Relaxed structures: P3121 GeO2(10-11) on Ia-3 Ho2O3(100)

3 cells of GeO2(10-11) on 1 of Ho2O3(100), with [1-10-1] along [001]; the film is strained by +4.9% and +0.4% in the plane and −1.0% along its normal. The learned potential PET-MAD placed the film on the substrate, for up to three pairs of terminations. DFT then relaxed up to 6 Å on each side of the interface, with the rest of the substrate held and the rest of the film rigid, and the same atoms of each slab alone.

The interface (54 Ge, 64 Ho and 204 O atoms), relaxed in r2SCAN+rVV10:
322
Lattice="10.4998 0 0 0 10.4998 0 0 0 57.6" pbc="T T F"
O 8.845 6.673 7.106
O 3.603 9.084 7.106
Ho 4.662 7.722 8.271
Ho 9.909 8.031 8.272
Ho 8.025 5.358 8.544
Ho 2.775 10.396 8.543
O 6.487 6.925 9.291
O 1.237 8.829 9.287
O 4.114 1.453 9.415
O 9.361 3.801 9.413
O 3.587 6.316 9.477
O 8.838 9.434 9.48
O 1.332 1.176 9.814
O 6.581 4.077 9.817
O 9.347 6.61 9.868
O 4.095 9.141 9.868
Ho 2.735 2.486 10.761
Ho 7.984 2.767 10.762
Ho 5.275 5.522 10.778
Ho 2.553 7.793 10.836
Ho 7.806 7.957 10.839
Ho 0.026 10.231 10.777
Ho 5.154 0.298 10.902
Ho 10.405 4.952 10.9
O 9.376 1.296 11.9
O 4.125 3.955 11.902
O 1.107 6.496 11.936
O 6.358 9.255 11.937
O 6.526 1.61 12.138
O 1.275 3.642 12.139
O 3.657 1.135 12.234
O 8.909 4.117 12.235
O 6.844 6.392 12.219
O 1.592 9.36 12.217
O 3.962 6.815 12.344
O 9.213 8.938 12.347
Ho 7.878 0.021 13.138
Ho 2.629 5.23 13.138
Ho 4.944 2.639 13.477
Ho 10.195 2.611 13.476
Ho 5.569 7.843 13.494
Ho 0.319 7.907 13.494
Ho 2.625 0 13.856
Ho 7.875 5.25 13.856
O 1.265 1.594 14.656
O 6.515 3.656 14.656
O 9.235 6.844 14.656
O 3.985 8.906 14.656
O 8.906 1.14 14.78
O 3.656 4.11 14.78
O 1.594 6.39 14.78
O 6.844 9.36 14.78
O 4.11 1.265 15.109
O 9.36 3.985 15.109
O 6.39 6.515 15.109
O 1.14 9.235 15.109
Ho 0 0.34 16.14
Ho 2.625 2.625 16.14
Ho 7.875 2.625 16.14
Ho 5.25 4.91 16.14
Ho 0 5.59 16.14
Ho 2.625 7.875 16.14
Ho 7.875 7.875 16.14
Ho 5.25 10.159 16.14
O 6.39 1.265 17.172
O 1.14 3.985 17.172
O 4.11 6.515 17.172
O 9.36 9.235 17.172
O 1.594 1.14 17.5
O 6.844 4.11 17.5
O 8.906 6.39 17.5
O 3.656 9.36 17.5
O 9.235 1.594 17.625
O 3.985 3.656 17.625
O 1.265 6.844 17.625
O 6.515 8.906 17.625
Ho 7.875 0 18.425
Ho 2.625 5.25 18.425
Ho 0.34 2.625 18.765
Ho 5.59 2.625 18.765
Ho 4.91 7.875 18.765
Ho 10.159 7.875 18.765
Ho 2.625 0 19.106
Ho 7.875 5.25 19.106
O 3.985 1.594 19.906
O 9.235 3.656 19.906
O 6.515 6.844 19.906
O 1.265 8.906 19.906
O 6.844 1.14 20.03
O 1.594 4.11 20.03
O 3.656 6.39 20.03
O 8.906 9.36 20.03
O 1.14 1.265 20.359
O 6.39 3.985 20.359
O 9.36 6.515 20.359
O 4.11 9.235 20.359
Ho 5.25 0.34 21.39
Ho 2.625 2.625 21.39
Ho 7.875 2.625 21.39
Ho 0 4.91 21.39
Ho 5.25 5.59 21.39
Ho 2.625 7.875 21.39
Ho 7.875 7.875 21.39
Ho 0 10.159 21.39
O 9.36 1.265 22.421
O 4.11 3.985 22.421
O 1.14 6.515 22.421
O 6.39 9.235 22.421
O 3.656 1.14 22.75
O 8.906 4.11 22.75
O 6.844 6.39 22.75
O 1.594 9.36 22.75
O 6.515 1.594 22.875
O 1.265 3.656 22.875
O 3.985 6.844 22.875
O 9.235 8.906 22.875
Ho 2.641 5.223 23.642
Ho 7.891 0.032 23.66
Ho 4.919 2.638 24.028
Ho 10.174 2.606 24.003
Ho 0.314 7.883 24.021
Ho 5.564 7.878 24.029
Ho 7.89 5.277 24.373
Ho 2.645 10.489 24.386
O 1.294 1.58 25.133
O 6.54 3.696 25.106
O 1.606 6.371 25.242
O 8.918 1.155 25.263
O 3.632 4.092 25.253
O 6.858 9.384 25.272
O 9.265 6.828 25.367
O 4.007 8.931 25.354
O 9.41 3.989 25.548
O 4.141 1.265 25.623
O 6.409 6.566 25.575
O 1.132 9.225 25.568
Ho 10.495 0.314 26.643
Ho 2.65 2.59 26.65
Ho 7.951 2.712 26.645
Ho 5.239 4.976 26.619
Ho 0.141 5.5 26.578
Ho 5.407 10.212 26.638
Ho 2.498 7.759 26.661
Ho 7.791 8.022 26.692
O 3.908 6.417 27.533
O 6.535 1.32 27.634
O 9.187 9.386 27.57
O 1.118 3.874 27.818
O 6.856 4.154 27.911
O 1.643 1.069 27.98
O 4.03 3.621 28.034
O 1.155 6.717 27.978
O 9.331 1.725 28.143
O 6.501 9.05 28.081
Ho 7.927 0.059 28.92
Ho 2.591 5.328 28.888
Ho 5.68 2.843 29.096
Ho 0.598 2.267 29.289
O 6.261 0.944 30.312
O 2.363 3.505 30.299
O 9.406 0.336 30.671
O 2.41 6.593 30.67
O 5.569 3.805 31.029
O 1.404 0.294 31.701
O 4.926 7.139 31.734
O 8.328 3.736 31.781
Ge 5.875 0.502 31.922
Ge 2.339 3.706 32.003
Ge 3.255 6.653 32.12
O 4.216 10.419 32.109
Ge 10.208 10.425 32.104
O 0.567 3.378 32.156
Ge 6.633 3.451 32.288
O 7.663 7.002 32.292
O 6.738 9.518 32.376
Ge 6.17 7.891 32.633
Ge 2.778 0.693 32.709
O 3.143 2.383 32.816
Ge 9.679 4.215 32.755
O 10.155 5.93 32.754
O 10.081 8.762 32.801
O 3.04 5.054 32.889
O 6.43 1.81 32.979
Ge 9.182 7.321 33.029
O 2.834 7.782 33.437
O 9.815 0.914 33.52
O 6.429 4.521 33.679
O 2.371 0.192 34.338
O 9.328 3.856 34.426
O 5.868 7.615 34.358
O 8.693 7.385 34.952
O 5.126 0.302 35.102
O 1.628 3.784 35.098
Ge 2.632 7.447 35.127
Ge 9.563 0.505 35.189
Ge 6.116 3.986 35.295
O 0.932 7.027 35.428
O 7.91 0.002 35.471
O 4.463 3.486 35.56
Ge 10.497 3.46 35.647
Ge 6.917 7.025 35.583
Ge 3.492 10.445 35.639
O 3.493 6.051 35.722
O 7.015 2.595 35.836
O 10.48 9.623 35.762
Ge 6.511 0.925 35.972
Ge 3.028 4.385 35.965
Ge 10.111 7.965 36.022
O 3.235 8.769 36.122
O 10.212 1.81 36.163
O 6.739 5.399 36.18
O 3.095 1.044 36.946
O 10.095 4.544 36.946
O 6.595 8.044 36.946
O 6.144 0.625 37.66
O 2.644 4.125 37.66
O 9.644 7.625 37.66
O 8.832 0.451 38.449
O 5.332 3.951 38.449
O 1.832 7.451 38.449
Ge 2.786 0.611 38.617
Ge 9.786 4.111 38.617
Ge 6.286 7.611 38.617
O 1.117 0.118 38.855
O 8.117 3.618 38.855
O 4.617 7.118 38.855
Ge 7.179 0.155 38.984
Ge 3.679 3.655 38.984
Ge 0.179 7.155 38.984
O 0.211 2.704 39.091
O 7.21 6.204 39.091
O 3.711 9.704 39.091
Ge 10.218 1.042 39.349
Ge 6.718 4.541 39.349
Ge 3.218 8.041 39.349
O 3.358 2.005 39.521
O 10.358 5.505 39.521
O 6.858 9.005 39.521
O 6.752 1.201 40.316
O 3.252 4.701 40.316
O 10.252 8.201 40.316
O 9.801 0.781 41.03
O 6.301 4.281 41.03
O 2.801 7.781 41.03
O 1.989 0.608 41.82
O 8.989 4.107 41.82
O 5.489 7.607 41.82
Ge 6.443 0.768 41.987
Ge 2.943 4.268 41.987
Ge 9.943 7.768 41.987
O 4.774 0.275 42.225
O 1.274 3.775 42.225
O 8.274 7.274 42.225
Ge 0.336 0.311 42.355
Ge 7.335 3.811 42.355
Ge 3.836 7.311 42.355
O 3.867 2.861 42.462
O 0.367 6.361 42.462
O 7.367 9.861 42.462
Ge 3.375 1.198 42.72
Ge 10.375 4.698 42.72
Ge 6.875 8.198 42.72
O 7.015 2.162 42.891
O 3.515 5.662 42.891
O 0.015 9.161 42.891
O 10.408 1.357 43.687
O 6.909 4.857 43.687
O 3.409 8.357 43.687
O 2.958 0.938 44.401
O 9.957 4.438 44.401
O 6.457 7.938 44.401
O 5.645 0.764 45.19
O 2.145 4.264 45.19
O 9.145 7.764 45.19
Ge 10.017 0.937 45.326
Ge 6.517 4.437 45.326
Ge 3.017 7.937 45.326
O 8.342 0.556 45.45
O 4.842 4.056 45.45
O 1.342 7.556 45.45
Ge 4.005 0.601 45.734
Ge 0.505 4.101 45.734
Ge 7.505 7.601 45.734
O 7.436 3.09 45.912
O 3.936 6.59 45.912
O 0.436 10.09 45.912
Ge 6.982 1.395 46.159
Ge 3.482 4.895 46.159
Ge 10.482 8.395 46.159
O 0.107 2.379 46.354
O 7.107 5.879 46.354
O 3.607 9.379 46.354
O 3.631 1.746 46.955
O 0.131 5.246 46.955
O 7.131 8.746 46.955
O 6.527 1.066 47.783
O 3.027 4.566 47.783
O 10.027 8.066 47.783
O 9.207 0.958 48.221
O 5.707 4.458 48.221
O 2.208 7.958 48.221
Ge 0.11 1.923 48.316
Ge 7.109 5.423 48.316
Ge 3.61 8.923 48.316
O 1.533 1.002 48.569
O 8.533 4.502 48.569
O 5.033 8.002 48.569
Ge 3.224 1.479 48.655
Ge 10.224 4.979 48.655
Ge 6.724 8.479 48.655
O 0.41 3.426 49.104
O 7.409 6.926 49.104
O 3.909 10.426 49.104
Ge 7.637 0.95 49.212
Ge 4.137 4.45 49.212
Ge 0.637 7.95 49.212
O 3.832 2.733 49.636
O 0.332 6.233 49.636
O 7.332 9.733 49.636
O 7.61 2.109 50.382
O 4.111 5.609 50.382
O 0.611 9.109 50.382

The strained slab of P3121 GeO2(10-11) alone (54 Ge and 108 O atoms), relaxed in r2SCAN+rVV10:
162
Lattice="10.4998 0 0 0 10.4998 0 0 0 33.6" pbc="T T F"
O 8.863 10.105 7.197
O 2.641 5.362 7.375
O 5.192 4.654 7.802
O 5.008 7.282 7.812
O 1.245 0.037 7.861
O 8.126 3.897 7.976
O 2.96 2.435 8.124
O 0.542 3.498 8.344
Ge 10.039 10.269 8.329
Ge 2.23 4.001 8.423
O 7.711 7.209 8.436
O 4.032 0.004 8.494
Ge 3.933 5.976 8.459
Ge 6.462 3.827 8.585
Ge 2.492 0.861 8.68
Ge 6.189 7.968 8.849
Ge 9.572 4.252 8.893
O 10.09 5.938 8.923
O 6.226 2.088 9.009
O 6.564 9.681 8.968
Ge 5.52 0.537 9.17
Ge 9.211 7.372 9.252
O 10.199 8.75 9.4
O 3.117 7.357 9.47
O 9.902 0.939 9.713
O 3.251 4.724 9.729
O 6.58 4.665 10.126
O 2.312 0.822 10.456
O 5.883 7.447 10.525
O 9.306 3.814 10.562
O 5.144 0.519 11.094
Ge 2.71 7.38 11.133
O 8.705 7.339 11.172
O 1.615 3.694 11.299
Ge 9.611 0.514 11.354
O 0.986 7.078 11.507
O 7.909 0.022 11.558
Ge 3.348 0.121 11.642
Ge 6.143 4.045 11.681
Ge 10.467 3.45 11.802
O 4.511 3.472 11.849
Ge 6.969 6.985 11.783
O 3.223 8.914 11.91
O 7.093 2.63 12.05
Ge 3.035 4.425 12.055
O 3.479 6.129 12.091
O 10.495 9.678 12.064
Ge 6.599 0.98 12.158
Ge 10.169 7.986 12.154
O 10.139 1.83 12.38
O 6.763 5.435 12.57
O 3.1 1.072 13.077
O 10.1 4.572 13.077
O 6.6 8.072 13.077
O 6.149 0.653 13.791
O 2.649 4.153 13.791
O 9.649 7.653 13.791
O 8.837 0.479 14.581
O 5.337 3.979 14.581
O 1.837 7.479 14.581
Ge 2.791 0.639 14.748
Ge 9.791 4.139 14.748
Ge 6.291 7.639 14.748
O 1.123 0.146 14.986
O 8.122 3.646 14.986
O 4.622 7.146 14.986
Ge 7.184 0.183 15.116
Ge 3.684 3.683 15.116
Ge 0.184 7.183 15.116
O 0.216 2.732 15.223
O 7.216 6.232 15.223
O 3.716 9.732 15.223
Ge 10.223 1.069 15.48
Ge 6.723 4.569 15.48
Ge 3.224 8.069 15.48
O 3.363 2.033 15.652
O 10.363 5.533 15.652
O 6.863 9.033 15.652
O 6.757 1.229 16.448
O 3.257 4.729 16.448
O 10.257 8.229 16.448
O 9.806 0.809 17.162
O 6.306 4.309 17.162
O 2.806 7.809 17.162
O 1.994 0.636 17.951
O 8.994 4.136 17.951
O 5.494 7.635 17.951
Ge 6.448 0.796 18.118
Ge 2.948 4.296 18.118
Ge 9.948 7.796 18.118
O 4.779 0.303 18.357
O 1.279 3.803 18.357
O 8.279 7.302 18.357
Ge 0.341 0.34 18.486
Ge 7.341 3.839 18.486
Ge 3.841 7.339 18.486
O 3.872 2.889 18.593
O 0.372 6.389 18.593
O 7.372 9.889 18.593
Ge 3.38 1.226 18.851
Ge 10.38 4.726 18.851
Ge 6.88 8.226 18.851
O 7.02 2.19 19.023
O 3.52 5.689 19.023
O 0.02 9.189 19.023
O 10.414 1.385 19.818
O 6.914 4.885 19.818
O 3.414 8.385 19.818
O 2.963 0.966 20.532
O 9.963 4.466 20.532
O 6.463 7.966 20.532
O 5.65 0.792 21.321
O 2.151 4.292 21.321
O 9.15 7.792 21.321
Ge 10.022 0.965 21.457
Ge 6.522 4.465 21.457
Ge 3.022 7.965 21.457
O 8.347 0.584 21.581
O 4.847 4.084 21.581
O 1.347 7.584 21.581
Ge 4.01 0.629 21.865
Ge 0.51 4.129 21.865
Ge 7.51 7.629 21.865
O 7.441 3.118 22.043
O 3.941 6.618 22.043
O 0.441 10.118 22.043
Ge 6.987 1.423 22.291
Ge 3.487 4.923 22.291
Ge 10.487 8.423 22.291
O 0.112 2.407 22.486
O 7.112 5.907 22.486
O 3.612 9.406 22.486
O 3.636 1.774 23.087
O 0.136 5.274 23.087
O 7.136 8.774 23.087
O 6.532 1.094 23.915
O 3.033 4.594 23.915
O 10.033 8.094 23.915
O 9.213 0.986 24.352
Ge 0.115 1.951 24.447
O 5.713 4.486 24.352
Ge 7.115 5.451 24.447
O 2.213 7.986 24.352
Ge 3.615 8.951 24.447
O 1.538 1.03 24.701
O 8.538 4.53 24.701
O 5.038 8.03 24.701
Ge 3.229 1.507 24.787
Ge 10.229 5.007 24.787
Ge 6.729 8.507 24.787
O 0.415 3.454 25.235
O 7.415 6.954 25.235
O 3.915 10.454 25.235
Ge 7.642 0.978 25.343
Ge 4.143 4.478 25.343
Ge 0.643 7.978 25.343
O 3.837 2.761 25.768
O 0.337 6.261 25.768
O 7.337 9.761 25.768
O 7.616 2.137 26.513
O 4.116 5.637 26.513
O 0.616 9.137 26.513

The interface (54 Ge, 64 Ho and 204 O atoms), relaxed in r2SCAN+rVV10:
322
Lattice="10.4998 0 0 0 10.4998 0 0 0 57.6" pbc="T T F"
O 3.677 9.161 7.118
Ho 0.557 2.862 8.344
Ho 4.654 7.754 8.304
Ho 2.779 10.313 8.632
Ho 7.86 5.265 8.858
O 9.245 3.52 9.097
O 6.533 6.981 9.145
O 1.083 1.261 9.525
O 3.991 1.462 9.455
O 1.555 4.096 9.539
O 1.288 8.959 9.523
O 3.67 6.383 9.558
O 4.166 9.145 9.909
O 6.629 4.068 10.015
O 9.12 6.418 10.046
O 7.635 0.222 10.17
Ho 5.385 0.322 10.805
Ho 7.992 2.403 10.807
Ho 0.023 10.147 10.845
Ho 2.751 2.59 10.857
Ho 5.2 5.531 10.911
Ho 2.555 7.813 10.89
Ho 7.696 7.997 10.852
Ho 0.01 4.958 10.967
O 4.124 3.954 11.949
O 9.545 1.265 12.012
O 1.098 6.508 12.006
O 6.269 9.219 12.077
O 8.922 4.049 12.232
O 6.831 6.456 12.211
O 9.211 8.884 12.219
O 3.699 1.117 12.278
O 1.528 9.398 12.29
O 6.561 1.648 12.353
O 1.302 3.641 12.365
O 3.953 6.789 12.415
Ho 7.875 0.004 13.149
Ho 2.616 5.223 13.24
Ho 4.937 2.592 13.54
Ho 0.303 7.9 13.544
Ho 10.196 2.64 13.558
Ho 5.541 7.85 13.572
Ho 2.625 0 13.911
Ho 7.875 5.25 13.911
O 1.265 1.594 14.71
O 6.515 3.656 14.71
O 9.235 6.844 14.71
O 3.985 8.906 14.71
O 8.906 1.14 14.835
O 3.656 4.11 14.835
O 1.594 6.39 14.835
O 6.844 9.36 14.835
O 4.11 1.265 15.164
O 9.36 3.985 15.164
O 6.39 6.515 15.164
O 1.14 9.235 15.164
Ho 0 0.34 16.195
Ho 2.625 2.625 16.195
Ho 7.875 2.625 16.195
Ho 5.25 4.91 16.195
Ho 0 5.59 16.195
Ho 2.625 7.875 16.195
Ho 7.875 7.875 16.195
Ho 5.25 10.159 16.195
O 6.39 1.265 17.226
O 1.14 3.985 17.226
O 4.11 6.515 17.226
O 9.36 9.235 17.226
O 1.594 1.14 17.555
O 6.844 4.11 17.555
O 8.906 6.39 17.555
O 3.656 9.36 17.555
O 9.235 1.594 17.68
O 3.985 3.656 17.68
O 1.265 6.844 17.68
O 6.515 8.906 17.68
Ho 7.875 0 18.48
Ho 2.625 5.25 18.48
Ho 0.34 2.625 18.82
Ho 5.59 2.625 18.82
Ho 4.91 7.875 18.82
Ho 10.159 7.875 18.82
Ho 2.625 0 19.161
Ho 7.875 5.25 19.161
O 3.985 1.594 19.96
O 9.235 3.656 19.96
O 6.515 6.844 19.96
O 1.265 8.906 19.96
O 6.844 1.14 20.085
O 1.594 4.11 20.085
O 3.656 6.39 20.085
O 8.906 9.36 20.085
O 1.14 1.265 20.414
O 6.39 3.985 20.414
O 9.36 6.515 20.414
O 4.11 9.235 20.414
Ho 5.25 0.34 21.445
Ho 2.625 2.625 21.445
Ho 7.875 2.625 21.445
Ho 0 4.91 21.445
Ho 5.25 5.59 21.445
Ho 2.625 7.875 21.445
Ho 7.875 7.875 21.445
Ho 0 10.159 21.445
O 9.36 1.265 22.476
O 4.11 3.985 22.476
O 1.14 6.515 22.476
O 6.39 9.235 22.476
O 3.656 1.14 22.805
O 8.906 4.11 22.805
O 6.844 6.39 22.805
O 1.594 9.36 22.805
O 6.515 1.594 22.93
O 1.265 3.656 22.93
O 3.985 6.844 22.93
O 9.235 8.906 22.93
Ho 7.89 0.015 23.729
Ho 2.627 5.223 23.766
Ho 0.294 7.855 24.044
Ho 4.934 2.636 24.068
Ho 10.172 2.604 24.073
Ho 5.566 7.879 24.068
Ho 7.862 5.238 24.401
Ho 2.62 0.001 24.464
O 1.284 1.611 25.225
O 6.535 3.666 25.224
O 9.199 6.826 25.224
O 8.937 1.129 25.318
O 6.813 9.381 25.322
O 3.671 4.061 25.361
O 1.568 6.413 25.379
O 3.964 8.889 25.397
O 4.225 1.254 25.597
O 9.369 3.985 25.641
O 6.351 6.522 25.65
O 1.044 9.19 25.577
Ho 7.983 2.634 26.709
Ho 5.23 4.936 26.693
Ho 10.448 5.544 26.702
Ho 7.787 7.833 26.725
Ho 2.473 7.859 26.703
Ho 5.321 10.167 26.679
Ho 0.119 0.321 26.776
Ho 2.692 2.483 26.774
O 2.213 0.427 27.544
O 1.334 4.083 27.567
O 3.838 6.391 27.613
O 6.389 1.286 27.82
O 9.407 9.167 27.865
O 6.813 4.084 28.04
O 9.242 1.467 28.067
O 8.887 6.41 28.062
O 6.548 9.022 28.091
O 4.019 3.552 28.305
O 1.159 6.944 28.311
Ho 2.559 5.202 28.828
Ho 7.922 0.013 28.889
Ho 5.8 2.799 29.196
Ho 9.908 7.673 29.254
O 7.403 1.619 30.524
O 8.758 9.194 30.731
O 1.906 5.474 30.991
O 4.84 3.867 31.214
O 2.395 2.352 31.724
O 9.589 5.741 31.716
O 6.123 9.301 31.706
O 10.108 2.289 31.819
Ge 8.361 1.936 31.898
O 4.322 6.892 31.954
Ge 7.85 9.464 32.144
Ge 5.101 5.357 32.24
Ge 0.819 5.87 32.196
O 6.758 5.888 32.205
O 3.341 9.397 32.261
Ge 3.814 3.031 32.46
Ge 4.834 8.484 32.479
Ge 1.015 1.638 32.569
O 7.777 3.42 32.643
O 0.807 10.382 32.579
Ge 8.263 5.088 32.667
O 0.912 7.586 32.784
O 8.126 0.525 32.95
Ge 1.81 9.036 32.978
O 4.573 1.74 33.381
O 4.038 4.521 33.437
O 8.088 8.341 33.496
O 0.988 4.861 33.632
O 1.444 2.017 34.237
O 5.062 8.509 34.243
O 8.592 5.484 34.337
O 2.249 8.928 34.885
Ge 4.843 1.873 35.115
O 9.281 2.022 35.051
O 5.801 5.517 35.058
Ge 8.311 8.823 35.151
Ge 1.312 5.303 35.282
O 6.504 2.294 35.416
O 10 9.311 35.396
Ge 4.056 9.201 35.468
Ge 0.408 2.338 35.602
O 2.951 5.844 35.585
Ge 7.449 5.839 35.593
O 7.415 10.214 35.708
O 4.223 0.392 35.845
O 3.934 3.184 35.826
O 0.375 6.703 35.758
Ge 7.902 1.383 35.916
Ge 4.388 4.885 35.912
Ge 0.826 8.354 35.964
O 7.721 7.492 36.133
O 0.717 3.953 36.218
O 0.858 1.248 36.885
O 7.857 4.748 36.885
O 4.357 8.248 36.885
O 8.308 1.668 37.599
O 4.808 5.168 37.599
O 1.308 8.668 37.599
O 5.621 1.842 38.388
O 2.121 5.341 38.388
O 9.12 8.841 38.388
Ge 1.166 1.681 38.556
Ge 8.166 5.181 38.556
Ge 4.666 8.681 38.556
O 2.835 2.175 38.794
O 9.835 5.674 38.794
O 6.335 9.174 38.794
Ge 7.274 2.138 38.924
Ge 3.774 5.638 38.924
Ge 0.274 9.137 38.924
O 0.242 3.088 39.03
O 7.242 6.588 39.03
O 3.742 10.088 39.03
Ge 4.234 1.251 39.288
Ge 0.734 4.751 39.288
Ge 7.734 8.251 39.288
O 0.595 0.288 39.46
O 7.594 3.788 39.46
O 4.095 7.287 39.46
O 7.701 1.092 40.255
O 4.201 4.592 40.255
O 0.701 8.091 40.255
O 4.652 1.511 40.97
O 1.152 5.011 40.97
O 8.152 8.511 40.97
O 1.964 1.685 41.759
O 8.964 5.185 41.759
O 5.464 8.685 41.759
Ge 8.01 1.524 41.926
Ge 4.51 5.024 41.926
Ge 1.01 8.524 41.926
O 9.678 2.018 42.164
O 6.178 5.518 42.164
O 2.679 9.018 42.164
Ge 3.617 1.981 42.294
Ge 0.117 5.481 42.294
Ge 7.117 8.981 42.294
O 7.085 2.931 42.401
O 3.585 6.431 42.401
O 0.085 9.931 42.401
Ge 0.578 1.094 42.659
Ge 7.577 4.594 42.659
Ge 4.078 8.094 42.659
O 7.438 0.131 42.831
O 3.938 3.631 42.831
O 0.438 7.131 42.831
O 4.044 0.935 43.626
O 0.544 4.435 43.626
O 7.544 7.935 43.626
O 0.995 1.354 44.34
O 7.995 4.854 44.34
O 4.495 8.354 44.34
O 8.807 1.528 45.129
O 5.307 5.028 45.129
O 1.807 8.528 45.129
Ge 4.435 1.356 45.265
Ge 0.935 4.856 45.265
Ge 7.935 8.355 45.265
O 6.111 1.737 45.389
O 2.611 5.237 45.389
O 9.611 8.737 45.389
Ge 10.447 1.692 45.673
Ge 6.947 5.192 45.673
Ge 3.447 8.691 45.673
O 3.517 2.703 45.851
O 0.017 6.203 45.851
O 7.017 9.703 45.851
Ge 7.471 0.897 46.098
Ge 3.971 4.397 46.098
Ge 0.471 7.897 46.098
O 0.346 3.414 46.294
O 7.345 6.914 46.294
O 3.845 10.414 46.294
O 0.322 0.546 46.895
O 7.322 4.046 46.895
O 3.822 7.546 46.895
O 7.925 1.226 47.723
O 4.425 4.726 47.723
O 0.925 8.226 47.723
O 5.245 1.335 48.16
O 1.745 4.835 48.16
O 8.745 8.335 48.16
Ge 3.843 0.369 48.255
Ge 0.343 3.869 48.255
Ge 7.343 7.369 48.255
O 2.42 1.29 48.509
O 9.42 4.79 48.509
O 5.92 8.29 48.509
Ge 0.729 0.813 48.595
Ge 7.729 4.313 48.595
Ge 4.229 7.813 48.595
O 0.043 2.366 49.043
O 7.043 5.866 49.043
O 3.543 9.366 49.043
Ge 6.815 1.342 49.151
Ge 3.315 4.842 49.151
Ge 10.315 8.342 49.151
O 7.12 3.059 49.576
O 3.62 6.559 49.576
O 0.12 10.059 49.576
O 6.842 0.183 50.321
O 3.342 3.683 50.321
O 10.342 7.183 50.321
